Relaxed point defects in AuNa3Al4Si8O24 (P2)

Each is one defect in a periodic cell, named by the atoms that it adds and removes. Nearby atoms may have rearranged, and its site needn't be the most stable one. Unless it was free, the lattice is the bulk crystal's, which may come from another functional.

O in place of one Al atom (Al7Au2Na6O49Si16, charge +2, atomic moments summing to 0.9 μB), loosely relaxed in r2SCAN:
80
Lattice="9.4653 0 -0.0208 1.5805 8.6225 -5.0097 -1.5805 8.6225 5.0097" pbc="T T T"
O 7.524 8.658 -3.846
O 4.399 8.629 -3.664
O 1.845 7.803 -3.158
O 6.943 6.37 -2.735
O 2.349 10.722 -2.74
Si 3.528 7.827 -2.565
Si 8.198 12.226 -2.634
Al 5.525 5.135 -2.514
Na 10.251 5.93 -2.523
Si 7.518 7.828 -2.463
O 0.793 8.645 -2.502
Na 5.522 10.379 -2.515
Si 2.851 12.225 -2.4
O 4.105 6.369 -2.294
O 8.699 10.724 -2.28
O 4.293 3.673 -1.918
O 9.2 7.806 -1.869
O 4.37 12.337 -1.894
O 1.829 4.345 -1.393
O 6.647 8.629 -1.364
O 1.902 13.063 -1.387
O 3.52 8.655 -1.182
O 8.425 4.161 -1.097
O 8.476 12.943 -1.125
O 5.947 5.004 -0.649
O 5.976 13.594 -0.6
Au 9.593 11.214 -0.475
O 6.067 2.306 -0.216
O 1.426 6.635 -0.193
O 1.138 9.443 -0.174
O 6.148 10.9 -0.217
Al 9.413 16.456 -0.164
Si 2.755 0.81 -0.106
Si 7.487 5.138 -0.128
O 1.303 15.189 -0.073
Si 6.702 0.858 -0.029
Al 4.681 3.516 -0.033
Si 1.98 5.155 0.017
Na 4.669 6.896 -0.002
Si 2.765 9.484 0.009
Al 4.787 12.139 0.011
Si 7.486 13.776 -0.037
Na 4.801 15.518 -0.018
O 8.159 6.573 0.058
Al 0.051 7.835 0.146
Si 6.711 9.433 0.087
Si 1.982 13.757 0.106
O 8.327 0.809 0.157
O 3.32 2.277 0.197
O 3.403 10.931 0.197
O 8.039 15.255 0.174
Au -0.123 2.58 0.45
O 3.493 4.972 0.579
O 8.235 9.18 0.629
O 3.52 13.628 0.63
O 0.994 4.321 1.102
O 5.721 8.633 1.111
O 1.046 12.766 1.068
O 7.568 4.438 1.364
O 2.981 8.595 1.374
O 7.643 12.96 1.368
O 5.097 3.712 1.873
O 5.175 12.297 1.896
O 0.459 7.924 1.975
O 5.319 6.339 2.268
O 0.601 10.611 2.396
Si 6.72 12.079 2.4
Al 3.942 5.159 2.494
Na -0.789 6.088 2.504
Si 2.026 7.823 2.459
Si 5.859 7.821 2.531
Al -0.791 9.419 2.507
Na 3.945 10.401 2.495
O 7.284 10.613 2.602
Si 1.168 12.075 2.592
O 2.568 6.341 2.72
O 7.427 7.922 3.015
O 4.902 8.592 3.616
O 2.164 8.631 3.881
O -0.349 9.175 4.363

O in place of one Al atom (Al7Au2Na6O49Si16, charge -2, atomic moments summing to 0.9 μB), loosely relaxed in r2SCAN:
80
Lattice="9.4653 0 -0.0208 1.5805 8.6225 -5.0097 -1.5805 8.6225 5.0097" pbc="T T T"
O 7.356 8.531 -3.882
Au 1.536 10.304 -3.897
O 4.549 8.602 -3.69
O 2.117 7.733 -3.3
O 6.883 6.327 -2.78
Si 8.204 11.884 -2.652
Si 3.572 7.768 -2.642
O 9.628 10.732 -2.558
O 2.943 10.81 -2.647
Al 5.57 5.117 -2.508
Na 10.192 6.146 -2.531
Na 5.371 10.447 -2.483
Si 7.44 7.79 -2.399
Si 2.969 12.376 -2.412
O 4.221 6.345 -2.3
O 7.589 10.489 -2.061
O 4.287 3.652 -1.933
O 8.905 7.811 -1.791
O 4.459 12.532 -1.826
O 1.813 4.352 -1.346
O 6.388 8.426 -1.285
O 1.912 12.939 -1.332
O 8.471 4.338 -1.185
O 3.619 8.587 -1.213
O 8.521 12.764 -1.187
O 5.979 4.929 -0.651
O 6.08 13.623 -0.591
Au 0.222 11.05 -0.367
O 1.517 15.215 -0.382
O 1.212 9.259 -0.331
O 6.043 2.205 -0.23
O 1.393 6.655 -0.248
O 6.032 10.882 -0.168
Si 2.811 0.841 -0.066
Si 7.525 5.044 -0.062
Na 4.844 6.915 -0.079
Si 2.805 9.423 -0.077
Si 7.619 13.621 -0.096
Al 0.056 16.304 -0.072
Si 6.581 0.715 -0.02
Al 4.722 3.547 -0.024
Si 1.958 5.2 0.043
Al 9.42 7.793 -0.05
Si 6.674 9.431 -0.005
Al 4.785 12.165 0.027
Na 4.766 15.469 -0.02
Si 2.022 13.773 0.073
O 8.246 15.062 0.094
O 8.171 0.483 0.156
O 3.357 2.313 0.2
O 3.404 10.891 0.183
O 8.109 6.483 0.316
O 3.506 5.052 0.54
O 8.191 9.19 0.59
O 3.559 13.578 0.604
O 1.045 4.552 1.233
O 5.74 8.706 1.163
O 1.05 13.089 1.188
O 7.551 4.198 1.315
O 3.003 8.609 1.346
O 7.706 12.881 1.354
O 5.134 3.811 1.781
O 0.452 7.992 1.942
O 5.203 12.288 1.912
O 5.407 6.367 2.209
O 0.541 10.733 2.258
Si 2.016 7.864 2.412
Al 8.644 9.45 2.441
Na 3.999 10.386 2.441
Si 6.761 12.107 2.447
Al 4.049 5.204 2.465
Na 8.649 5.978 2.454
Si 5.914 7.843 2.528
Si 1.143 12.188 2.568
O 2.649 6.43 2.733
O 7.27 10.62 2.659
O 7.477 7.955 3.037
O 4.836 8.502 3.583
O 2.132 8.719 3.817
O -0.353 9.319 4.461

O in place of one Al atom (Al7Au2Na6O49Si16, charge -4, atomic moments summing to 0.9 μB), loosely relaxed in r2SCAN:
80
Lattice="9.4653 0 -0.0208 1.5805 8.6225 -5.0097 -1.5805 8.6225 5.0097" pbc="T T T"
O 7.424 8.548 -3.931
O 4.565 8.58 -3.776
O 2.162 7.758 -3.304
Au 1.242 10.068 -3.346
O 6.874 6.317 -2.863
Si 3.63 7.785 -2.663
Al 5.58 5.107 -2.51
Na 0.833 6.11 -2.505
Si 7.472 7.753 -2.468
Na 5.389 10.441 -2.532
Si 8.233 11.9 -2.425
O 4.25 6.35 -2.32
O 2.862 10.648 -2.275
Si 2.915 12.234 -2.322
O 9.791 11.368 -2.017
O 4.297 3.651 -1.927
O 8.922 7.697 -1.83
O 7.589 10.475 -1.784
O 4.441 12.489 -1.831
O 6.419 8.412 -1.399
O 1.797 4.257 -1.314
O 1.983 13.069 -1.313
O 8.36 13.132 -1.291
O 8.457 4.322 -1.211
O 3.752 8.563 -1.229
O 5.969 4.928 -0.664
O 5.979 13.731 -0.573
O 1.293 9.036 -0.52
O 1.46 15.25 -0.369
O 6.005 2.17 -0.31
Si 6.86 9.608 -0.302
Si 2.785 0.819 -0.162
O 1.338 6.485 -0.168
Si 2.804 9.424 -0.192
Si 6.628 0.714 -0.109
Si 7.516 4.981 -0.052
Na 4.888 6.938 -0.116
Al 9.461 7.759 -0.077
O 5.987 10.948 -0.096
Si 7.528 13.787 -0.087
Al 0.04 16.409 -0.109
Al 4.749 3.507 0.012
Au 0.315 11.126 0.022
Al 4.74 12.175 0.032
Na 4.682 15.52 -0.048
O 8.211 0.55 0.106
Si 1.929 5.048 0.108
Si 1.998 13.831 0.104
O 3.332 2.283 0.172
O 3.378 10.889 0.234
O 8.167 15.212 0.194
O 8.109 6.417 0.34
O 8.25 9.166 0.524
O 3.5 4.97 0.557
O 3.532 13.59 0.631
O 5.859 8.732 0.997
O 1.055 4.258 1.229
O 7.464 4.057 1.25
O 3.022 8.6 1.272
O 7.651 12.964 1.324
O 1.046 13.241 1.3
O 5.129 3.716 1.837
O 0.473 7.987 1.89
O 5.177 12.3 1.926
O 5.346 6.405 2.114
O 0.577 10.755 2.206
Si 2.042 7.859 2.333
Si 5.924 7.885 2.357
Al 8.633 9.395 2.4
Na 4.002 10.365 2.374
Si 6.755 12.117 2.404
Al 4.04 5.18 2.461
Na 8.486 5.873 2.513
O 7.321 10.649 2.578
Si 1.167 12.209 2.583
O 2.632 6.413 2.681
O 7.457 7.935 2.975
O 4.889 8.537 3.477
O 2.178 8.722 3.747
O -0.315 9.25 4.288

O in place of one Si atom (Al8Au2Na6O49Si15, charge +2), loosely relaxed in r2SCAN:
80
Lattice="9.4653 0 -0.0208 1.5805 8.6225 -5.0097 -1.5805 8.6225 5.0097" pbc="T T T"
O 9.67 9.06 -4.278
O 4.448 8.669 -3.602
O 7.218 8.757 -3.619
O 1.983 7.954 -3.053
O 2.128 10.808 -2.988
O 6.797 6.38 -2.778
Al 5.512 5.104 -2.546
Na 10.211 6.034 -2.532
Si 3.556 7.804 -2.541
Al 10.152 9.181 -2.479
Na 5.79 10.392 -2.513
Si 2.815 12.261 -2.545
O 4.12 6.33 -2.302
Si 7.39 7.777 -2.308
O 8.852 10.362 -2.114
O 4.312 3.642 -1.972
O 4.336 12.284 -1.964
O 8.959 7.811 -1.774
O 8.56 4.77 -1.604
O 1.906 4.425 -1.434
O 1.887 13.02 -1.439
O 8.479 12.905 -1.292
O 6.459 8.426 -1.129
O 3.635 8.604 -1.114
O 6.066 4.857 -0.653
O 1.205 9.456 -0.582
Au 9.57 11.274 -0.598
O 5.936 13.584 -0.639
Si 7.673 4.986 -0.256
O 6.096 10.861 -0.254
O 6.015 2.216 -0.193
O 1.416 6.699 -0.238
Al 4.766 3.534 -0.091
Al 4.739 12.107 -0.061
Si 7.46 13.679 -0.138
O 1.324 15.178 -0.137
Si 2.792 0.884 0.01
Au 9.439 2.397 0.007
Si 2.058 5.241 -0.006
Na 4.958 6.871 -0.013
Si 2.796 9.465 -0.028
Si 1.984 13.729 0.039
Na 4.726 15.528 0.019
Al 9.348 7.653 0.108
Al 9.392 16.352 0.056
Si 6.558 0.782 0.209
Si 6.625 9.421 0.165
O 3.37 10.925 0.18
O 8.091 15.084 0.215
O 3.366 2.349 0.259
O 8.045 6.417 0.375
O 3.605 5.045 0.543
O 3.509 13.583 0.585
O 8.173 3.746 0.671
O 8.168 9.214 0.709
O 1.031 12.703 0.976
O 1.153 4.539 1.136
O 7.734 12.672 1.108
O 2.837 8.692 1.4
O 5.676 8.833 1.369
O 5.208 12.266 1.836
O 5.155 3.813 2.029
O 0.374 7.931 1.971
O 6.491 4.135 2.243
O 5.311 6.433 2.321
Si 6.761 12.222 2.32
O 0.555 10.628 2.411
Al 3.918 5.242 2.482
Na 8.452 5.977 2.542
Si 1.943 7.851 2.473
Al -0.776 9.395 2.522
Na 4.021 10.368 2.514
Si 1.168 12.091 2.55
Si 5.828 7.884 2.705
O 2.568 6.413 2.75
O 7.345 10.823 2.989
O 7.398 8.054 3.219
O 4.845 8.503 3.851
O 2.023 8.655 3.904
O -0.415 9.387 4.53

O in place of one Si atom (Al8Au2Na6O49Si15, charge -2), loosely relaxed in r2SCAN:
80
Lattice="9.4653 0 -0.0208 1.5805 8.6225 -5.0097 -1.5805 8.6225 5.0097" pbc="T T T"
O 9.837 9.226 -4.295
O 7.353 8.337 -3.942
O 4.536 8.659 -3.68
O 2.108 7.908 -3.079
O 7.722 10.303 -3.025
O 7.803 11.714 -2.776
O 6.937 6.303 -2.663
Si 3.678 7.817 -2.584
Al 5.573 5.091 -2.522
Na 10.241 6.025 -2.495
Na 5.512 10.404 -2.495
Si 7.49 7.779 -2.411
Al 1.002 9.242 -2.438
O 2.357 10.534 -2.419
O 4.248 6.366 -2.308
Si 2.838 12.075 -2.348
O 4.316 3.689 -1.956
O 9.066 8.042 -1.935
O 4.379 12.292 -1.831
O 8.527 4.56 -1.367
O 1.852 4.314 -1.349
O 6.521 8.568 -1.336
O 1.932 12.942 -1.329
O 3.771 8.599 -1.138
O 8.806 13.164 -1.057
O 6.008 4.943 -0.659
O 1.28 9.141 -0.576
O 6.095 13.588 -0.647
Au 9.024 11.196 -0.49
O 5.901 2.215 -0.423
Si 7.58 5.249 -0.222
O 6.073 10.854 -0.231
O 1.456 15.216 -0.193
Si 2.778 0.845 -0.106
Al 4.726 3.53 -0.113
O 1.265 6.483 -0.145
Si 2.827 9.42 -0.074
Si 7.67 13.783 -0.129
Na 4.762 15.428 -0.06
O 7.945 6.803 0.002
Na 4.873 6.87 0.013
Al -0.002 7.798 0.036
Al 4.792 12.133 0.009
Al 0.065 16.426 -0.012
Si 1.953 5.053 0.102
Si 6.693 9.421 0.062
Si 1.985 13.727 0.09
O 3.305 2.318 0.153
O 3.4 10.871 0.25
O 8.131 15.29 0.24
Si 6.576 0.92 0.272
O 8.292 9.329 0.541
O 3.53 5.052 0.558
O 3.555 13.578 0.605
Au 8.474 2.691 0.715
O 8.005 4.583 1.144
O 1.19 4.173 1.217
O 5.8 8.695 1.217
O 1.063 13.012 1.212
O 2.941 8.569 1.333
O 7.695 12.969 1.292
O 5.003 3.718 1.711
O 0.429 7.967 1.911
O 5.219 12.278 1.869
O 5.326 6.442 2.317
Si 1.985 7.808 2.424
O 0.647 10.64 2.363
Si 6.79 12.185 2.375
Al 4.01 5.164 2.514
Na 4.023 10.336 2.462
Na 8.506 5.966 2.648
Al -0.772 9.501 2.57
O 7.333 10.711 2.641
Si 1.174 12.13 2.573
O 2.589 6.356 2.729
Si 5.908 7.893 2.664
O 7.491 8.008 3.101
O 2.124 8.64 3.831
O 5.056 8.679 3.777
O -0.356 9.249 4.436

O in place of one Si atom (Al8Au2Na6O49Si15, charge -4), loosely relaxed in r2SCAN:
80
Lattice="9.4653 0 -0.0208 1.5805 8.6225 -5.0097 -1.5805 8.6225 5.0097" pbc="T T T"
O 9.871 9.024 -4.39
O 7.269 8.572 -3.835
O 4.468 8.804 -3.62
O 2.039 7.974 -3.006
O 6.787 6.38 -2.757
O 8.706 10.141 -2.679
Al 5.463 5.116 -2.554
Na 10.221 5.961 -2.587
Si 3.617 7.896 -2.564
Al 10.206 9.167 -2.464
Na 6.157 10.621 -2.454
Si 7.425 7.786 -2.405
Si 2.858 12.155 -2.373
O 4.21 6.456 -2.311
O 1.857 10.849 -2.314
O 4.307 3.656 -1.966
O 8.989 7.774 -1.897
O 4.338 12.044 -1.753
Au 9.335 11.746 -1.742
O 1.698 4.169 -1.455
O 8.471 4.7 -1.502
O 2.16 13.322 -1.517
O 6.535 8.596 -1.281
O 7.574 12.234 -1.228
O 3.687 8.7 -1.127
O 9.416 13.504 -0.8
O 5.995 4.955 -0.717
O 1.175 9.076 -0.571
O 5.963 13.621 -0.494
O 5.984 2.258 -0.176
Si 7.545 5.16 -0.222
O 1.101 6.379 -0.189
Si 7.733 13.584 -0.223
Si 2.768 0.835 -0.12
Si 1.928 5.016 -0.065
O 3.32 2.303 -0.018
Al 4.673 3.633 -0.044
Na 4.853 6.871 0.019
Al 9.378 7.735 0.025
Si 2.697 9.407 -0.029
O 5.925 10.761 -0.026
Si 1.801 13.763 0.028
O 1.492 15.348 -0.014
Na 4.759 15.44 0.019
Al 9.463 16.363 -0.018
Au 8.924 2.58 0.061
O 3.482 5.202 0.068
Al 4.664 12.1 0.072
O 7.872 6.692 0.184
Si 6.651 9.378 0.174
O 8.054 15.17 0.197
Si 6.713 0.914 0.304
O 3.215 10.865 0.349
O 3.431 13.559 0.614
O 8.212 9.232 0.656
O 8.002 4.293 1.024
O 1.344 4.069 1.126
O 7.769 12.832 1.245
O 1.074 12.933 1.219
O 2.894 8.526 1.347
O 5.737 8.58 1.273
O 4.794 3.92 1.646
O 0.434 7.846 1.926
O 5.172 12.287 1.896
O 0.674 10.543 2.293
Si 6.766 12.205 2.316
Na 8.497 6.029 2.368
Si 1.992 7.707 2.435
O 5.432 6.371 2.479
Al -0.775 9.467 2.517
Na 3.946 10.351 2.59
Si 1.171 12.04 2.552
Al 4.136 5.105 2.68
O 2.699 6.291 2.672
Si 5.906 7.86 2.741
O 7.302 10.718 2.68
O 7.491 8 3.131
O 5.015 8.698 3.797
O 2.089 8.512 3.871
O -0.367 9.277 4.401

O in place of one Si atom (Al8Au2Na6O49Si15, charge -6), loosely relaxed in r2SCAN:
80
Lattice="9.4653 0 -0.0208 1.5805 8.6225 -5.0097 -1.5805 8.6225 5.0097" pbc="T T T"
O 9.921 8.971 -4.519
O 7.221 8.539 -3.87
O 4.4 8.682 -3.648
O 1.999 7.852 -3.016
O 8.748 10.152 -2.917
O 6.775 6.333 -2.791
Na 10.205 5.904 -2.67
Al 5.469 5.083 -2.577
Al 10.245 9.234 -2.603
Na 5.979 10.476 -2.595
Si 3.557 7.823 -2.537
Si 7.407 7.751 -2.451
Si 2.776 12.048 -2.522
O 4.21 6.395 -2.248
O 7.828 12.824 -2.094
O 4.339 12.259 -1.966
O 8.949 7.736 -1.928
O 2.335 10.442 -1.894
O 4.312 3.662 -1.834
O 8.521 4.592 -1.571
O 2.007 12.902 -1.36
O 6.487 8.512 -1.299
O 1.825 4.296 -1.177
O 3.654 8.533 -1.06
O 6.052 4.925 -0.663
O 0.998 9.146 -0.571
O 9.306 13.134 -0.581
O 5.91 13.606 -0.649
Au 9.519 11.115 -0.514
Si 7.651 13.548 -0.453
O 1.366 6.632 -0.327
Si 2.653 9.625 -0.287
O 6.068 10.868 -0.303
O 6.116 2.297 -0.181
Si 7.674 4.96 -0.207
O 1.356 15.181 -0.211
Al 9.406 16.301 -0.221
Al 4.683 12.183 -0.078
O 8.008 15.114 -0.067
Si 2.595 1.014 -0.013
Na 4.893 6.878 -0.022
Al 9.388 7.701 0
Si 1.701 13.628 0.047
Na 4.618 15.542 -0.025
Al 4.885 3.579 0.05
Si 6.598 9.423 0.085
Si 1.958 5.233 0.156
O 8.047 6.493 0.204
O 3.564 2.308 0.293
O 3.426 10.919 0.309
Si 6.785 0.977 0.478
Au 0.553 2.381 0.541
O 3.539 5.103 0.581
O 8.125 9.16 0.603
O 3.371 13.566 0.606
O 8.066 3.957 0.91
O 7.578 12.794 1.054
O 5.624 8.778 1.216
O 2.726 8.801 1.264
O 1.137 4.854 1.469
O 1.046 13.143 1.48
O 5.133 12.268 1.832
O 0.371 7.962 1.88
O 5.074 3.977 1.992
Si 6.725 12.143 2.237
O 5.152 6.545 2.253
Na 8.41 5.617 2.419
Si 1.925 8.003 2.43
Al 8.617 9.407 2.445
O 0.547 10.697 2.45
Al 3.855 5.265 2.53
Na 3.92 10.356 2.573
O 7.26 10.681 2.615
Si 5.759 7.952 2.669
Si 1.152 12.143 2.729
O 2.599 6.587 2.776
O 7.373 7.937 2.954
O 4.967 8.748 3.807
O 2.016 8.832 3.849
O -0.385 9.024 4.221

O in place of one Si atom (Al8Au2Na6O49Si15, charge +1, atomic moments summing to 0.8 μB), loosely relaxed in r2SCAN:
80
Lattice="9.4653 0 -0.0208 1.5805 8.6225 -5.0097 -1.5805 8.6225 5.0097" pbc="T T T"
O 9.684 9.155 -4.287
O 4.429 8.708 -3.58
O 7.237 8.768 -3.65
O 1.963 7.974 -3.035
O 6.846 6.389 -2.758
O 2.15 10.732 -2.751
Al 5.53 5.131 -2.566
Na 10.121 6.069 -2.485
Si 3.535 7.816 -2.541
Al 10.219 9.349 -2.476
Na 5.773 10.374 -2.506
Si 2.835 12.192 -2.49
O 4.134 6.349 -2.321
Si 7.414 7.809 -2.32
O 8.858 10.495 -2.075
O 4.302 3.633 -2.003
O 4.389 12.28 -1.965
O 8.959 7.894 -1.757
O 1.898 4.443 -1.46
O 8.53 4.664 -1.505
O 1.989 13.107 -1.45
O 6.451 8.461 -1.165
O 3.601 8.574 -1.087
O 8.83 13.112 -1.007
O 6.013 4.863 -0.687
O 6.064 13.519 -0.682
O 1.178 9.493 -0.534
Au 9.621 11.372 -0.546
O 5.995 2.195 -0.279
Al 4.719 3.495 -0.181
Si 7.597 4.974 -0.213
O 1.337 6.647 -0.183
O 6.124 10.856 -0.213
Al 4.794 12.123 -0.053
Si 7.606 13.681 -0.111
O 1.321 15.204 -0.079
Si 2.755 0.855 -0.01
Au 9.435 2.466 0.004
Si 2.015 5.203 0.001
Na 4.911 6.875 -0.036
Si 2.773 9.482 -0.023
Si 2.005 13.766 0.04
Na 4.859 15.508 -0.009
Al 9.31 7.67 0.125
Al 9.377 16.371 0.075
Si 6.572 0.785 0.168
O 3.331 2.329 0.198
Si 6.631 9.4 0.171
O 3.41 10.925 0.168
O 8.003 15.188 0.278
O 7.996 6.422 0.365
O 3.562 5.066 0.53
O 3.545 13.625 0.575
O 8.164 9.166 0.711
O 8.059 3.731 0.756
O 1.103 12.691 0.981
O 1.158 4.365 1.103
O 7.74 12.761 1.221
O 5.668 8.762 1.339
O 2.818 8.712 1.415
O 5.105 3.729 1.734
O 5.196 12.293 1.832
O 6.353 4.067 1.95
O 0.366 7.922 1.987
O 5.326 6.372 2.288
Si 6.747 12.182 2.333
O 0.535 10.627 2.414
Al 3.909 5.215 2.488
Si 1.933 7.843 2.478
Al 8.653 9.395 2.519
Na 4.064 10.358 2.47
Si 1.153 12.085 2.542
Na 8.385 5.899 2.557
O 2.584 6.407 2.732
Si 5.837 7.831 2.687
O 7.268 10.722 2.851
O 7.393 7.999 3.208
O 4.86 8.472 3.827
O 2.032 8.608 3.928
O -0.426 9.339 4.504

O in place of one Si atom (Al8Au2Na6O49Si15, charge -1, atomic moments summing to 0.9 μB), loosely relaxed in r2SCAN:
80
Lattice="9.4653 0 -0.0208 1.5805 8.6225 -5.0097 -1.5805 8.6225 5.0097" pbc="T T T"
O 9.815 9.324 -4.28
O 7.344 8.302 -3.938
O 4.544 8.638 -3.696
O 2.11 7.908 -3.102
O 7.674 10.272 -3.024
O 7.854 11.665 -2.802
O 6.967 6.269 -2.626
Si 3.682 7.807 -2.599
Al 5.569 5.079 -2.524
Na 0.817 6.02 -2.473
Na 5.474 10.377 -2.494
O 2.261 10.571 -2.511
Si 7.496 7.757 -2.395
Al 1.005 9.206 -2.436
Si 2.825 12.084 -2.36
O 4.248 6.359 -2.307
O 4.332 3.661 -1.951
O 9.077 8.04 -1.946
O 4.375 12.278 -1.86
O 1.871 4.303 -1.341
O 8.515 4.495 -1.297
O 6.519 8.559 -1.342
O 1.926 12.936 -1.328
O 3.766 8.625 -1.173
O 8.788 13.175 -1.045
O 5.987 4.954 -0.655
O 1.292 9.143 -0.589
O 6.084 13.592 -0.647
Au 8.95 11.224 -0.457
O 6.026 2.238 -0.395
Si 7.552 5.298 -0.245
O 6.067 10.85 -0.244
O 1.469 15.212 -0.189
Si 2.793 0.832 -0.114
Al 4.745 3.517 -0.114
O 1.297 6.487 -0.146
Si 2.834 9.413 -0.073
Si 7.654 13.811 -0.114
Na 4.727 15.417 -0.065
O 7.964 6.831 -0.023
Na 4.823 6.875 0.015
Al 0.026 7.811 0.032
Al 4.789 12.128 0.005
Al 0.09 16.426 -0.023
Si 1.961 5.046 0.105
Si 6.69 9.418 0.054
Si 1.988 13.719 0.094
Si 6.569 0.844 0.246
O 3.368 2.288 0.161
O 3.393 10.873 0.225
O 8.13 15.321 0.233
O 8.298 9.349 0.521
O 3.536 5.002 0.595
O 3.558 13.568 0.605
Au 8.362 2.816 0.826
O 1.141 4.168 1.193
O 7.931 4.691 1.183
O 5.806 8.692 1.214
O 1.066 13.005 1.217
O 2.957 8.561 1.325
O 7.676 13.014 1.321
O 5.079 3.708 1.726
O 0.434 7.973 1.901
O 5.218 12.27 1.873
O 5.328 6.432 2.306
Si 1.991 7.805 2.412
O 0.656 10.634 2.36
Si 6.785 12.183 2.385
Al 4.007 5.172 2.521
Na 4.04 10.336 2.461
Al -0.767 9.509 2.569
O 7.339 10.713 2.647
Si 1.185 12.119 2.574
Na 8.559 6.009 2.676
O 2.579 6.346 2.717
Si 5.916 7.879 2.651
O 7.494 8.017 3.103
O 2.138 8.636 3.819
O 5.041 8.649 3.767
O -0.348 9.26 4.438

O in place of one Si atom (Al8Au2Na6O49Si15, charge -3, atomic moments summing to 0.9 μB), loosely relaxed in r2SCAN:
80
Lattice="9.4653 0 -0.0208 1.5805 8.6225 -5.0097 -1.5805 8.6225 5.0097" pbc="T T T"
O 9.917 8.997 -4.414
O 7.258 8.548 -3.803
O 4.475 8.678 -3.636
O 2.05 7.885 -3.024
O 8.758 10.198 -2.874
O 6.849 6.327 -2.704
O 2.156 10.613 -2.554
Al 5.513 5.101 -2.515
Na 10.206 6.013 -2.499
Si 3.602 7.833 -2.545
Al 0.829 9.263 -2.497
Na 5.726 10.417 -2.529
Si 7.44 7.768 -2.38
Si 2.754 12.086 -2.351
O 4.202 6.384 -2.268
Au 8.675 12.103 -2.334
O 4.297 3.669 -1.909
O 8.993 7.842 -1.856
O 4.299 12.238 -1.858
O 8.596 13.903 -1.634
O 8.467 4.572 -1.385
O 1.822 4.308 -1.323
O 6.52 8.524 -1.25
O 1.837 12.936 -1.309
O 3.701 8.646 -1.12
O 6.072 13.49 -0.659
O 5.966 4.957 -0.629
O 1.189 9.187 -0.605
O 8.261 11.885 -0.49
O 6.046 2.236 -0.198
Si 7.538 5.11 -0.175
O 5.946 10.785 -0.227
Si 7.738 13.538 -0.214
O 1.447 15.223 -0.197
Si 2.784 0.824 -0.078
O 1.273 6.533 -0.15
Si 2.719 9.444 -0.063
Na 5.035 15.46 -0.089
Au 9.354 2.505 -0.031
Al 4.759 3.522 0.012
Na 4.799 6.913 0.031
Al 9.409 7.811 0.018
Al 4.747 12.115 -0.012
Al 9.424 16.28 -0.043
Si 1.934 5.102 0.104
Si 6.662 9.421 0.139
Si 1.966 13.738 0.105
O 3.347 2.291 0.193
O 3.286 10.904 0.249
O 8.013 6.569 0.284
O 8.13 15.087 0.307
Si 6.755 0.898 0.383
O 3.49 5.055 0.552
O 8.209 9.204 0.628
O 3.532 13.591 0.599
O 7.933 4.009 0.929
O 1.037 13.035 1.229
O 1.094 4.322 1.265
O 2.887 8.598 1.348
O 5.724 8.739 1.286
O 7.654 13.012 1.374
O 5.023 3.778 1.8
O 0.432 7.982 1.931
O 5.155 12.261 1.884
O 5.089 6.553 2.271
Si 6.734 12.188 2.347
Na -0.662 6.063 2.439
O 0.612 10.655 2.358
Al 3.989 5.133 2.511
Si 1.98 7.805 2.452
Al 8.679 9.462 2.457
Na 3.994 10.325 2.578
O 7.28 10.696 2.616
Si 1.152 12.131 2.581
Si 5.846 7.888 2.701
O 2.507 6.326 2.755
O 7.444 7.985 3.108
O 2.138 8.625 3.866
O 5.009 8.651 3.862
O -0.338 9.262 4.392

O in place of one Si atom (Al8Au2Na6O49Si15, charge -5, atomic moments summing to 0.9 μB), loosely relaxed in r2SCAN:
80
Lattice="9.4653 0 -0.0208 1.5805 8.6225 -5.0097 -1.5805 8.6225 5.0097" pbc="T T T"
O 9.972 9.079 -4.449
O 7.315 8.528 -3.885
O 4.517 8.733 -3.663
O 2.077 7.913 -3.042
O 8.741 10.138 -2.818
O 6.781 6.401 -2.705
Al 5.455 5.104 -2.559
Na 10.233 5.953 -2.558
Si 3.647 7.866 -2.581
Al 0.852 9.238 -2.491
O 2.259 10.559 -2.452
Na 6.231 10.701 -2.483
O 4.221 6.421 -2.367
Si 7.461 7.807 -2.424
Si 2.944 12.023 -2.362
O 4.281 3.619 -1.982
O 9.025 7.813 -1.913
Au 9.127 11.796 -1.788
O 4.429 12.118 -1.703
O 8.463 4.691 -1.509
O 2.069 13.03 -1.455
O 1.618 4.085 -1.416
O 6.584 8.689 -1.329
O 7.269 12.597 -1.325
O 3.74 8.61 -1.118
O 5.98 4.955 -0.735
O 9.341 13.505 -0.75
O 1.213 9.081 -0.597
Si 7.529 5.206 -0.261
O 5.845 13.812 -0.266
O 1.049 6.345 -0.196
Si 7.67 13.692 -0.151
Si 2.785 0.816 -0.139
O 5.948 2.274 -0.142
Al 4.636 3.646 -0.095
Si 1.895 4.992 -0.061
O 3.438 5.213 -0.098
Si 2.744 9.375 -0.061
O 1.519 15.28 -0.121
O 3.293 2.295 -0.013
Al 9.382 7.753 -0.003
O 5.994 10.811 0.002
Si 1.722 13.672 0.018
Al 0.046 16.353 -0.007
O 7.836 6.746 0.119
Na 4.823 6.819 0.127
Al 4.676 12.136 0.122
Na 4.51 15.485 0.111
Au 8.886 2.624 0.187
Si 6.678 9.4 0.162
O 3.281 10.82 0.332
O 8.071 15.236 0.285
Si 6.763 0.973 0.364
O 3.368 13.494 0.632
O 8.236 9.24 0.652
O 8.013 4.393 1.009
O 1.376 4.088 1.187
O 7.751 12.81 1.24
O 2.912 8.486 1.321
O 5.764 8.586 1.25
O 1.006 12.952 1.281
O 4.693 4.004 1.556
O 0.448 7.835 1.902
O 5.156 12.266 1.942
O 0.671 10.519 2.288
Si 6.763 12.179 2.327
Na 8.566 5.997 2.416
Si 2.007 7.675 2.417
O 5.368 6.434 2.532
Al -0.776 9.449 2.521
Na 3.905 10.325 2.616
Si 1.127 12.02 2.582
O 2.666 6.25 2.688
Si 5.909 7.903 2.749
O 7.309 10.705 2.696
Al 4.221 5.027 2.85
O 7.508 7.976 3.11
O 2.12 8.541 3.823
O 5.086 8.801 3.799
O -0.336 9.228 4.383
